Relaxed structures from a DFT study of the reaction O-Mg(C5H5)* + H2O + H2O → O-Mg(OH)* + CpH + H2O (co-reactant's ligand exchange; following O-H* + MgCp2 → O-Mg(C5H5)* + CpH; the grafted Mg is bonded to one O and one OH of the surface) on α-cristobalite SiO2(101) with 4.9 single silanols per nm²

They can include metastable forms and reference structures, such as a clean host or a free molecule. Learned potentials proposed many of the starting structures, and made any amorphous part.

A slab (C5H24MgO66Si32), relaxed in r2SCAN+rVV10 with the first 40 atoms held:
128
Lattice="12.8567 0 0 -2.0524 12.6918 0 0 0 25" pbc="T T F"
H 7.08 2.814 6
H 3.353 5.987 6
H -0.375 9.16 6
H 8.755 12.333 6
H 1.73 0.184 6.474
H 10.859 3.357 6.474
H 7.132 6.53 6.474
H 3.405 9.703 6.474
O 5.86 1.102 7.332
O 2.133 4.275 7.332
O 11.262 7.448 7.332
O 7.535 10.621 7.332
Si 6.589 2.542 7.355
Si 2.862 5.715 7.355
Si -0.866 8.888 7.355
Si 8.264 12.061 7.355
Si 2.254 0.294 7.843
O 9.266 0.518 7.774
Si 11.383 3.467 7.843
O 5.539 3.691 7.774
Si 7.656 6.64 7.843
O 1.812 6.864 7.774
Si 3.929 9.813 7.843
O 10.942 10.037 7.774
O 0 2.816 7.898
O 9.129 5.989 7.898
O 5.402 9.162 7.898
O 1.675 12.335 7.898
Si 5.232 0.017 8.345
O 2.383 1.84 8.29
Si 1.505 3.19 8.345
O 11.512 5.013 8.29
Si 10.634 6.363 8.345
O 7.785 8.186 8.29
Si 6.907 9.536 8.345
O 4.058 11.358 8.29
O 7.806 2.577 8.414
O 4.078 5.75 8.414
O 0.351 8.923 8.414
O 9.48 12.096 8.414
Si 9.102 1.718 8.845
O 10.404 2.674 8.867
Si 5.375 4.89 8.856
O 6.681 5.843 8.866
Si 1.653 8.071 8.866
O 2.96 9.016 8.859
Si 10.781 11.239 8.852
O -0.778 12.199 8.861
O 5.3 0.683 9.801
O 1.514 3.825 9.831
O 10.621 6.975 9.841
O 6.932 10.176 9.825
O 8.895 1.112 10.332
O 10.591 10.67 10.35
O 5.171 4.311 10.353
O 1.474 7.572 10.394
O 1.757 11.685 11.143
Si 4.57 0.41 11.205
O -0.036 2.25 11.253
Si 0.831 3.619 11.274
Si 9.969 6.8 11.303
O 5.504 8.498 11.255
Si 6.263 9.926 11.264
O 9.152 5.399 11.366
O 3.544 1.631 11.464
O -0.112 4.882 11.615
O 8.986 8.04 11.624
O 5.231 11.133 11.583
Si 9.376 1.343 11.854
Si 5.611 4.498 11.901
Si 1.926 7.826 11.94
Si -1.761 10.924 11.872
O 10.834 0.727 12.125
O -0.301 10.324 12.129
O 9.474 2.912 12.206
O 7.088 3.896 12.156
O 3.39 7.192 12.197
O -1.66 12.505 12.198
O 5.738 0.47 12.337
O 5.708 6.059 12.291
Si 12.372 1.153 12.364
O 1.984 3.545 12.412
Si 8.631 4.276 12.41
O 11.141 6.826 12.415
Si 4.955 7.483 12.408
O 2.041 9.375 12.359
O 7.413 9.996 12.398
Si 1.232 10.794 12.432
Si 3.311 2.661 12.689
Si 4.979 12.278 12.687
O 8.315 0.575 12.83
O 4.565 3.678 12.835
Si -0.373 5.994 12.768
Si 8.762 9.18 12.759
O 10.027 10.177 12.838
O 0.871 7.015 12.87
O 1.482 11.665 13.734
O -0.289 1.79 13.849
H 3.115 0.777 13.868
O 5.254 8.164 13.855
O 3.057 1.756 14.027
O 8.807 4.774 13.953
O 4.637 11.567 14.134
H 0.58 1.664 14.248
O -0.735 5.269 14.18
H 6.156 8.081 14.194
O 8.414 8.514 14.203
H 9.718 4.87 14.261
H 5.073 10.73 14.348
H -0.248 4.477 14.426
H 7.971 1.651 14.525
H 9.083 7.993 14.653
H 7.628 3.015 15.13
H 2.826 8.399 15.135
H 4.444 1.415 15.207
Mg 2.754 11.513 15.224
O 7.493 2.069 15.253
H 5.959 1.266 15.548
O 5.091 0.81 15.605
C 2.768 9.195 15.862
H 0.579 9.537 16.068
H 4.911 9.541 16.38
C 1.587 9.784 16.369
C 3.87 9.809 16.509
C 1.956 10.772 17.312
C 3.37 10.786 17.401
H 1.28 11.395 17.881
H 3.959 11.425 18.043

A slab (C5H24MgO66Si32), relaxed in r2SCAN+rVV10 with the first 40 atoms held:
128
Lattice="12.8567 0 0 -2.0524 12.6918 0 0 0 25" pbc="T T F"
H 7.08 2.814 6
H 3.353 5.987 6
H -0.375 9.16 6
H 8.755 12.333 6
H 1.73 0.184 6.474
H 10.859 3.357 6.474
H 7.132 6.53 6.474
H 3.405 9.703 6.474
O 5.86 1.102 7.332
O 2.133 4.275 7.332
O 11.262 7.448 7.332
O 7.535 10.621 7.332
Si 6.589 2.542 7.355
Si 2.862 5.715 7.355
Si -0.866 8.888 7.355
Si 8.264 12.061 7.355
Si 2.254 0.294 7.843
O 9.266 0.518 7.774
Si 11.383 3.467 7.843
O 5.539 3.691 7.774
Si 7.656 6.64 7.843
O 1.812 6.864 7.774
Si 3.929 9.813 7.843
O 10.942 10.037 7.774
O 0 2.816 7.898
O 9.129 5.989 7.898
O 5.402 9.162 7.898
O 1.675 12.335 7.898
Si 5.232 0.017 8.345
O 2.383 1.84 8.29
Si 1.505 3.19 8.345
O 11.512 5.013 8.29
Si 10.634 6.363 8.345
O 7.785 8.186 8.29
Si 6.907 9.536 8.345
O 4.058 11.358 8.29
O 7.806 2.577 8.414
O 4.078 5.75 8.414
O 0.351 8.923 8.414
O 9.48 12.096 8.414
Si 9.101 1.72 8.85
O 10.406 2.673 8.868
Si 5.37 4.89 8.852
O 6.682 5.837 8.868
Si 1.653 8.071 8.862
O 2.961 9.016 8.859
Si 10.782 11.239 8.854
O -0.777 12.197 8.862
O 5.314 0.679 9.801
O 1.522 3.828 9.828
O 6.949 10.154 9.836
O 10.645 6.945 9.852
O 5.104 4.324 10.342
O 8.888 1.15 10.352
O 1.468 7.565 10.383
O 10.596 10.679 10.357
O 1.8 11.644 11.13
Si 4.602 0.373 11.208
O 0.015 2.205 11.234
O 5.563 8.421 11.248
Si 0.858 3.591 11.276
Si 10.023 6.734 11.323
Si 6.307 9.858 11.28
O 9.186 5.345 11.383
O 3.565 1.578 11.486
O -0.105 4.829 11.641
O 9.023 7.968 11.637
O 5.262 11.045 11.626
Si 9.376 1.326 11.88
Si 5.607 4.449 11.872
Si 1.947 7.802 11.921
Si -1.735 10.911 11.876
O 7.087 3.815 11.979
O 10.848 0.72 12.092
O 3.413 7.144 12.128
O -0.271 10.309 12.106
O -1.653 12.483 12.243
O 5.78 0.417 12.329
O 9.443 2.871 12.345
O 5.736 5.996 12.332
Si 12.383 1.141 12.358
O 2.021 3.514 12.398
Si 8.585 4.24 12.4
O 11.18 6.743 12.444
Si 4.969 7.421 12.389
O 2.079 9.346 12.355
O 7.46 9.899 12.417
Si 1.266 10.763 12.421
Si 3.332 2.62 12.697
Si 5.005 12.215 12.703
O 8.35 0.497 12.841
O 4.6 3.622 12.838
Si -0.307 5.943 12.809
Si 8.83 9.111 12.764
O 10.069 10.137 12.846
O 0.901 7.007 12.859
O 1.507 11.633 13.725
O 12.522 1.815 13.833
O 5.211 8.127 13.84
H 3.109 0.752 13.881
O 8.636 4.752 13.945
O 3.062 1.73 14.041
H 8.66 5.695 14.132
H 0.545 1.814 14.227
O 8.611 8.362 14.204
O 4.649 11.523 14.156
H 12.14 4.338 14.313
O -0.42 5.251 14.264
H 6.057 7.968 14.27
H 5.045 10.662 14.355
H 8.026 1.628 14.54
H 9.208 8.594 14.918
H 7.701 3.003 15.133
H 4.458 1.399 15.203
O 7.513 2.062 15.232
H 2.789 8.378 15.171
Mg 2.764 11.498 15.228
H 5.978 1.257 15.53
O 5.113 0.796 15.592
C 2.75 9.182 15.891
H 0.569 9.562 16.103
H 4.901 9.503 16.394
C 1.582 9.797 16.396
C 3.865 9.786 16.526
C 1.971 10.789 17.328
C 3.386 10.781 17.409
H 1.309 11.429 17.893
H 3.989 11.419 18.038

A slab (C5H24MgO66Si32), relaxed in r2SCAN+rVV10 with the first 40 atoms held:
128
Lattice="12.8567 0 0 -2.0524 12.6918 0 0 0 25" pbc="T T F"
H 7.08 2.814 6
H 3.353 5.987 6
H -0.375 9.16 6
H 8.755 12.333 6
H 1.73 0.184 6.474
H 10.859 3.357 6.474
H 7.132 6.53 6.474
H 3.405 9.703 6.474
O 5.86 1.102 7.332
O 2.133 4.275 7.332
O 11.262 7.448 7.332
O 7.535 10.621 7.332
Si 6.589 2.542 7.355
Si 2.862 5.715 7.355
Si -0.866 8.888 7.355
Si 8.264 12.061 7.355
Si 2.254 0.294 7.843
O 9.266 0.518 7.774
Si 11.383 3.467 7.843
O 5.539 3.691 7.774
Si 7.656 6.64 7.843
O 1.812 6.864 7.774
Si 3.929 9.813 7.843
O 10.942 10.037 7.774
O 0 2.816 7.898
O 9.129 5.989 7.898
O 5.402 9.162 7.898
O 1.675 12.335 7.898
Si 5.232 0.017 8.345
O 2.383 1.84 8.29
Si 1.505 3.19 8.345
O 11.512 5.013 8.29
Si 10.634 6.363 8.345
O 7.785 8.186 8.29
Si 6.907 9.536 8.345
O 4.058 11.358 8.29
O 7.806 2.577 8.414
O 4.078 5.75 8.414
O 0.351 8.923 8.414
O 9.48 12.096 8.414
Si 9.107 1.719 8.848
Si 5.378 4.892 8.849
O 10.406 2.677 8.866
O 6.679 5.849 8.865
Si 1.651 8.065 8.857
O 2.955 9.018 8.86
Si 10.781 11.236 8.854
O -0.779 12.198 8.861
O 5.234 0.68 9.818
O 1.512 3.845 9.817
O 10.644 7.01 9.822
O 6.93 10.181 9.824
O 5.207 4.298 10.346
O 10.585 10.652 10.345
O 8.93 1.139 10.352
O 1.475 7.479 10.351
O 1.709 11.721 11.21
Si 4.535 0.436 11.255
O 0.055 2.222 11.274
Si 0.847 3.635 11.266
O 9.156 5.397 11.255
Si 9.966 6.804 11.264
O 5.448 8.56 11.259
Si 6.257 9.958 11.265
O 3.555 1.672 11.613
O -0.163 4.852 11.595
O 8.961 8.024 11.593
O 5.261 11.193 11.587
Si 9.414 1.387 11.874
Si 5.661 4.549 11.877
Si 1.932 7.751 11.887
Si 11.096 10.88 11.871
O -0.307 10.259 12.111
O 10.868 0.778 12.174
O 9.506 2.957 12.226
O 7.128 3.942 12.207
O 5.774 6.118 12.205
O 3.396 7.119 12.171
O 2.064 9.312 12.211
O -1.662 12.458 12.199
O 5.735 0.486 12.362
Si 12.432 1.139 12.389
O 2.025 3.679 12.374
Si 8.687 4.338 12.388
O 11.12 6.815 12.396
Si 4.944 7.495 12.382
O 7.41 9.998 12.4
Si 1.236 10.706 12.426
Si -0.396 5.976 12.742
Si 8.746 9.147 12.745
Si 5.002 12.33 12.692
O 8.326 0.641 12.842
Si 3.32 2.792 12.76
O 0.868 6.974 12.836
O 10.017 10.133 12.832
O 4.637 3.752 12.852
O 1.531 11.381 13.807
O -0.176 1.766 13.869
O 8.942 4.967 13.865
O 5.225 8.122 13.855
H 6.397 2.871 14.136
H 0.74 1.734 14.184
O 2.933 2.148 14.191
H 9.86 4.962 14.172
O -0.761 5.264 14.163
H 6.142 8.089 14.16
O 8.38 8.44 14.167
O 4.676 11.64 14.159
H 7.518 1.868 14.401
H -0.256 4.49 14.429
H 8.888 7.671 14.44
H 5.251 10.928 14.468
H 3.522 1.509 14.631
O 6.745 2.275 14.813
Mg 2.792 11.34 15.216
H 5.615 1.27 15.323
H 3.006 8.301 15.427
O 4.846 0.696 15.625
C 2.976 9.147 16.098
H 5.138 9.615 16.386
H 0.801 9.423 16.474
H 4.756 0.843 16.573
C 4.102 9.857 16.586
C 1.819 9.732 16.66
C 3.64 10.882 17.445
C 2.225 10.808 17.485
H 4.26 11.573 17.999
H 1.569 11.435 18.075

A slab (C5H24MgO66Si32), relaxed in r2SCAN+rVV10 with the first 40 atoms held:
128
Lattice="12.8567 0 0 -2.0524 12.6918 0 0 0 25" pbc="T T F"
H 7.08 2.814 6
H 3.353 5.987 6
H -0.375 9.16 6
H 8.755 12.333 6
H 1.73 0.184 6.474
H 10.859 3.357 6.474
H 7.132 6.53 6.474
H 3.405 9.703 6.474
O 5.86 1.102 7.332
O 2.133 4.275 7.332
O 11.262 7.448 7.332
O 7.535 10.621 7.332
Si 6.589 2.542 7.355
Si 2.862 5.715 7.355
Si -0.866 8.888 7.355
Si 8.264 12.061 7.355
Si 2.254 0.294 7.843
O 9.266 0.518 7.774
Si 11.383 3.467 7.843
O 5.539 3.691 7.774
Si 7.656 6.64 7.843
O 1.812 6.864 7.774
Si 3.929 9.813 7.843
O 10.942 10.037 7.774
O 0 2.816 7.898
O 9.129 5.989 7.898
O 5.402 9.162 7.898
O 1.675 12.335 7.898
Si 5.232 0.017 8.345
O 2.383 1.84 8.29
Si 1.505 3.19 8.345
O 11.512 5.013 8.29
Si 10.634 6.363 8.345
O 7.785 8.186 8.29
Si 6.907 9.536 8.345
O 4.058 11.358 8.29
O 7.806 2.577 8.414
O 4.078 5.75 8.414
O 0.351 8.923 8.414
O 9.48 12.096 8.414
Si 5.381 4.895 8.848
Si 9.102 1.717 8.852
O 10.407 2.67 8.866
O 6.681 5.851 8.863
Si 1.651 8.067 8.858
O 2.955 9.019 8.861
Si 10.778 11.236 8.851
O -0.779 12.195 8.864
O 5.223 0.661 9.829
O 1.524 3.798 9.842
O 10.652 7.002 9.826
O 6.967 10.189 9.813
O 8.871 1.143 10.346
O 5.213 4.329 10.35
O 10.575 10.637 10.336
O 1.473 7.51 10.365
O 5.463 8.532 11.184
Si 6.266 9.935 11.231
O 1.697 11.709 11.243
Si 4.548 0.417 11.277
O 0.008 2.206 11.299
Si 0.853 3.586 11.292
O 9.245 5.321 11.264
Si 9.998 6.756 11.275
O 5.245 11.148 11.529
O -0.122 4.836 11.605
O 8.961 7.95 11.614
O 3.575 1.651 11.659
Si 9.375 1.32 11.874
Si 5.695 4.573 11.875
Si 1.943 7.752 11.901
Si 11.067 10.849 11.865
O 10.838 0.679 12.056
O -0.329 10.229 12.11
O 7.154 3.949 12.152
O 5.812 6.142 12.235
O 3.417 7.133 12.154
O -1.676 12.424 12.211
O 9.503 2.878 12.274
Si 4.966 7.51 12.347
O 2.06 9.311 12.278
O 5.739 0.418 12.386
Si 12.371 1.087 12.369
O 2.005 3.582 12.431
Si 8.711 4.281 12.395
O 11.161 6.802 12.399
O 7.4 9.946 12.385
Si 1.2 10.688 12.43
Si 8.731 9.093 12.741
Si 5.003 12.243 12.687
O 8.331 0.528 12.839
Si 3.38 2.805 12.783
O 4.624 3.829 12.823
Si -0.364 5.953 12.753
O 9.999 10.088 12.824
O 0.899 6.956 12.853
O 5.236 8.233 13.79
O 1.424 11.379 13.842
O 12.578 1.685 13.862
O 8.952 4.942 13.864
H 6.14 8.15 14.127
H 5.06 10.51 14.132
O 4.662 11.393 14.07
H 9.865 4.918 14.183
O -0.72 5.229 14.17
O 8.364 8.397 14.17
O 3.312 2.195 14.288
H 0.289 1.121 14.422
H -0.244 4.423 14.393
H 8.805 7.571 14.392
H 2.608 1.55 14.543
H 0.249 12.217 14.541
O 1.719 0.185 15.039
H 4.542 1.327 14.998
Mg 2.845 11.341 15.181
O 5.113 0.657 15.452
H 2.841 8.296 15.45
H -0.274 12.619 15.964
C 2.821 9.157 16.103
H 5.327 0.996 16.324
H 0.645 9.535 16.369
H 4.986 9.542 16.475
C 1.666 9.805 16.599
C 3.954 9.82 16.636
C 2.082 10.876 17.422
C 3.5 10.886 17.446
H 1.436 11.544 17.976
H 4.124 11.56 18.016

A slab (C5H20MgO64Si32), relaxed in r2SCAN+rVV10 with the first 40 atoms held:
122
Lattice="12.8567 0 0 -2.0524 12.6918 0 0 0 25" pbc="T T F"
H 7.08 2.814 6
H 3.353 5.987 6
H -0.375 9.16 6
H 8.755 12.333 6
H 1.73 0.184 6.474
H 10.859 3.357 6.474
H 7.132 6.53 6.474
H 3.405 9.703 6.474
O 5.86 1.102 7.332
O 2.133 4.275 7.332
O 11.262 7.448 7.332
O 7.535 10.621 7.332
Si 6.589 2.542 7.355
Si 2.862 5.715 7.355
Si -0.866 8.888 7.355
Si 8.264 12.061 7.355
Si 2.254 0.294 7.843
O 9.266 0.518 7.774
Si 11.383 3.467 7.843
O 5.539 3.691 7.774
Si 7.656 6.64 7.843
O 1.812 6.864 7.774
Si 3.929 9.813 7.843
O 10.942 10.037 7.774
O 0 2.816 7.898
O 9.129 5.989 7.898
O 5.402 9.162 7.898
O 1.675 12.335 7.898
Si 5.232 0.017 8.345
O 2.383 1.84 8.29
Si 1.505 3.19 8.345
O 11.512 5.013 8.29
Si 10.634 6.363 8.345
O 7.785 8.186 8.29
Si 6.907 9.536 8.345
O 4.058 11.358 8.29
O 7.806 2.577 8.414
O 4.078 5.75 8.414
O 0.351 8.923 8.414
O 9.48 12.096 8.414
Si 9.106 1.72 8.851
O 10.408 2.674 8.865
Si 5.375 4.891 8.857
O 6.68 5.846 8.865
Si 1.646 8.067 8.853
O 2.958 9.011 8.865
Si 10.782 11.239 8.852
O -0.776 12.197 8.862
O 5.289 0.664 9.815
O 1.543 3.827 9.827
O 10.644 6.999 9.827
O 6.926 10.141 9.844
O 8.918 1.151 10.355
O 5.171 4.33 10.361
O 1.398 7.518 10.351
O 10.598 10.671 10.35
Si 4.583 0.358 11.227
O 0.063 2.165 11.214
O 9.191 5.338 11.249
O 1.793 11.619 11.154
Si 0.874 3.566 11.266
Si 9.987 6.752 11.276
O 5.514 8.471 11.31
Si 6.304 9.885 11.308
O 3.548 1.554 11.543
O -0.129 4.779 11.612
O 8.979 7.961 11.635
O 5.273 11.093 11.645
Si 9.409 1.365 11.883
Si 5.628 4.486 11.907
Si 1.901 7.703 11.878
Si -1.748 10.881 11.876
O 3.364 7.029 12.017
O 10.874 0.749 12.133
O 7.117 3.905 12.121
O -0.28 10.268 12.097
O 9.499 2.925 12.279
O 2.062 9.246 12.316
O -1.64 12.452 12.25
O 5.752 0.405 12.36
Si 12.424 1.126 12.361
O 2.025 3.53 12.404
Si 8.656 4.301 12.38
O 5.702 6.037 12.364
O 11.156 6.748 12.39
Si 4.883 7.428 12.375
O 7.462 9.924 12.432
Si 1.265 10.675 12.393
Si 3.335 2.635 12.731
Si 5.034 12.281 12.702
O 8.361 0.559 12.834
O 4.604 3.638 12.833
Si -0.38 5.896 12.76
Si 8.813 9.09 12.793
O 10.051 10.123 12.831
O 0.88 6.906 12.853
O -0.215 1.822 13.822
O 8.827 4.985 13.847
O 5.018 8.192 13.808
O 1.585 11.428 13.753
H 3.218 0.867 14.078
O 3.035 1.822 14.11
H 0.68 1.752 14.18
H 9.729 5.045 14.189
O -0.714 5.165 14.175
O 4.696 11.603 14.19
H -0.412 4.256 14.284
H 8.412 7.496 14.301
O 8.693 8.414 14.256
H 4.648 7.78 14.592
H 5.421 11.118 14.606
Mg 2.898 10.949 15.028
H 2.708 8.023 15.94
C 2.824 9.017 16.353
H 5.042 9.282 16.519
H 0.707 9.643 16.639
C 4.045 9.679 16.657
C 1.759 9.862 16.745
C 3.728 10.936 17.224
C 2.314 11.052 17.274
H 4.437 11.67 17.58
H 1.76 11.888 17.674

A slab (H16MgO65Si32), relaxed in r2SCAN+rVV10 with the first 40 atoms held:
114
Lattice="12.8567 0 0 -2.0524 12.6918 0 0 0 25" pbc="T T F"
H 7.08 2.814 6
H 3.353 5.987 6
H -0.375 9.16 6
H 8.755 12.333 6
H 1.73 0.184 6.474
H 10.859 3.357 6.474
H 7.132 6.53 6.474
H 3.405 9.703 6.474
O 5.86 1.102 7.332
O 2.133 4.275 7.332
O 11.262 7.448 7.332
O 7.535 10.621 7.332
Si 6.589 2.542 7.355
Si 2.862 5.715 7.355
Si -0.866 8.888 7.355
Si 8.264 12.061 7.355
Si 2.254 0.294 7.843
O 9.266 0.518 7.774
Si 11.383 3.467 7.843
O 5.539 3.691 7.774
Si 7.656 6.64 7.843
O 1.812 6.864 7.774
Si 3.929 9.813 7.843
O 10.942 10.037 7.774
O 0 2.816 7.898
O 9.129 5.989 7.898
O 5.402 9.162 7.898
O 1.675 12.335 7.898
Si 5.232 0.017 8.345
O 2.383 1.84 8.29
Si 1.505 3.19 8.345
O 11.512 5.013 8.29
Si 10.634 6.363 8.345
O 7.785 8.186 8.29
Si 6.907 9.536 8.345
O 4.058 11.358 8.29
O 7.806 2.577 8.414
O 4.078 5.75 8.414
O 0.351 8.923 8.414
O 9.48 12.096 8.414
Si 1.643 8.069 8.846
Si 9.106 1.719 8.853
O 10.408 2.673 8.865
Si 5.377 4.895 8.864
O 6.684 5.844 8.863
O 2.957 9.011 8.868
Si 10.781 11.238 8.851
O -0.776 12.196 8.862
O 5.272 0.636 9.832
O 1.542 3.823 9.828
O 10.645 6.996 9.828
O 6.963 10.143 9.837
O 1.357 7.529 10.34
O 10.598 10.656 10.343
O 8.919 1.146 10.356
O 5.179 4.378 10.385
O 0.094 2.132 11.216
O 5.535 8.418 11.221
O 1.748 11.613 11.184
Si 4.587 0.332 11.257
Si 0.882 3.546 11.269
O 9.239 5.298 11.255
Si 10.001 6.73 11.28
Si 6.307 9.838 11.274
O 3.586 1.544 11.61
O -0.135 4.746 11.621
O 8.972 7.92 11.644
O 5.259 11.043 11.579
Si 1.913 7.65 11.847
Si 9.411 1.333 11.888
Si 5.635 4.537 11.937
O 3.375 6.982 11.905
Si 11.096 10.846 11.873
O 10.887 0.736 12.123
O 7.122 3.946 12.137
O -0.296 10.207 12.097
O 9.469 2.884 12.316
O 2.105 9.203 12.326
O -1.633 12.413 12.255
O 5.764 0.32 12.383
Si 12.441 1.097 12.362
O 2.037 3.53 12.402
Si 8.671 4.289 12.398
O 5.7 6.077 12.439
O 11.179 6.747 12.385
Si 4.858 7.459 12.353
O 7.438 9.88 12.428
Si 1.237 10.631 12.396
Si 5.058 12.198 12.684
O 8.38 0.481 12.821
Si 3.354 2.66 12.762
O 4.617 3.666 12.846
Si -0.372 5.875 12.76
O 0.905 6.87 12.841
Si 8.794 9.054 12.795
O 10.029 10.095 12.819
O 4.825 8.357 13.689
O -0.197 1.79 13.822
O 1.68 11.211 13.799
O 8.862 4.984 13.856
O 4.774 11.396 14.125
H 0.698 1.724 14.181
O 3.022 1.91 14.167
H 9.765 5.038 14.195
O -0.715 5.162 14.181
H 3.364 1.013 14.279
H -0.39 4.265 14.316
H 8.392 7.48 14.327
O 8.682 8.395 14.263
Mg 3.155 10.051 14.261
H 5.561 10.971 14.496
H 4.303 8.198 14.605
O 3.434 8.748 15.574
H 2.945 8.258 16.23

A slab (H16MgO65Si32), relaxed in r2SCAN+rVV10 with the first 40 atoms held:
114
Lattice="12.8567 0 0 -2.0524 12.6918 0 0 0 25" pbc="T T F"
H 7.08 2.814 6
H 3.353 5.987 6
H -0.375 9.16 6
H 8.755 12.333 6
H 1.73 0.184 6.474
H 10.859 3.357 6.474
H 7.132 6.53 6.474
H 3.405 9.703 6.474
O 5.86 1.102 7.332
O 2.133 4.275 7.332
O 11.262 7.448 7.332
O 7.535 10.621 7.332
Si 6.589 2.542 7.355
Si 2.862 5.715 7.355
Si -0.866 8.888 7.355
Si 8.264 12.061 7.355
Si 2.254 0.294 7.843
O 9.266 0.518 7.774
Si 11.383 3.467 7.843
O 5.539 3.691 7.774
Si 7.656 6.64 7.843
O 1.812 6.864 7.774
Si 3.929 9.813 7.843
O 10.942 10.037 7.774
O 0 2.816 7.898
O 9.129 5.989 7.898
O 5.402 9.162 7.898
O 1.675 12.335 7.898
Si 5.232 0.017 8.345
O 2.383 1.84 8.29
Si 1.505 3.19 8.345
O 11.512 5.013 8.29
Si 10.634 6.363 8.345
O 7.785 8.186 8.29
Si 6.907 9.536 8.345
O 4.058 11.358 8.29
O 7.806 2.577 8.414
O 4.078 5.75 8.414
O 0.351 8.923 8.414
O 9.48 12.096 8.414
Si 9.11 1.721 8.847
O 10.406 2.68 8.865
Si 5.378 4.894 8.856
O 6.68 5.849 8.862
Si 1.649 8.062 8.853
O 2.952 9.02 8.861
Si 10.778 11.235 8.854
O -0.778 12.193 8.861
O 1.507 3.837 9.817
O 10.644 7.011 9.822
O 6.943 10.185 9.819
O 5.242 0.631 9.855
O 8.942 1.139 10.347
O 1.46 7.452 10.334
O 10.56 10.65 10.341
O 5.2 4.34 10.363
O 9.164 5.379 11.245
O 5.44 8.528 11.2
Si 6.251 9.923 11.24
O 1.632 11.721 11.237
Si 4.493 0.416 11.272
O 0.042 2.194 11.256
Si 0.83 3.612 11.26
Si 9.964 6.788 11.261
O -0.191 4.825 11.578
O 8.951 8.004 11.587
O 5.228 11.145 11.553
O 3.583 1.682 11.658
Si 9.41 1.388 11.877
Si 5.652 4.569 11.904
Si 1.913 7.718 11.869
Si 11.052 10.863 11.873
O 3.387 7.11 12.145
O -0.362 10.205 12.106
O 10.86 0.776 12.198
O 9.495 2.952 12.234
O 7.12 3.953 12.174
O 2.03 9.286 12.174
O -1.679 12.436 12.21
O 5.779 6.141 12.27
Si 12.429 1.129 12.395
O 1.993 3.655 12.372
Si 8.67 4.332 12.385
O 11.116 6.802 12.396
Si 4.926 7.506 12.362
O 7.374 9.961 12.399
Si 1.172 10.651 12.415
O 5.649 0.337 12.473
Si -0.409 5.943 12.733
Si 8.717 9.115 12.745
Si 5.032 12.275 12.666
O 8.299 0.615 12.792
Si 3.311 2.818 12.811
O 0.862 6.936 12.823
O 9.968 10.125 12.833
O 4.592 3.814 12.853
O 5.168 8.252 13.8
O 1.457 11.263 13.834
O -0.151 1.771 13.861
O 8.931 4.986 13.853
O 4.714 11.556 14.139
H 0.767 1.745 14.176
O 2.955 2.177 14.231
H 9.848 4.959 14.161
O -0.766 5.224 14.151
H 6.067 8.167 14.151
O 8.354 8.392 14.158
H 4.955 10.622 14.232
H -0.284 4.424 14.387
H 8.798 7.565 14.372
Mg 2.813 12.317 14.516
H 3.686 1.848 14.883
O 4.748 1.11 15.602
H 5.306 1.611 16.19
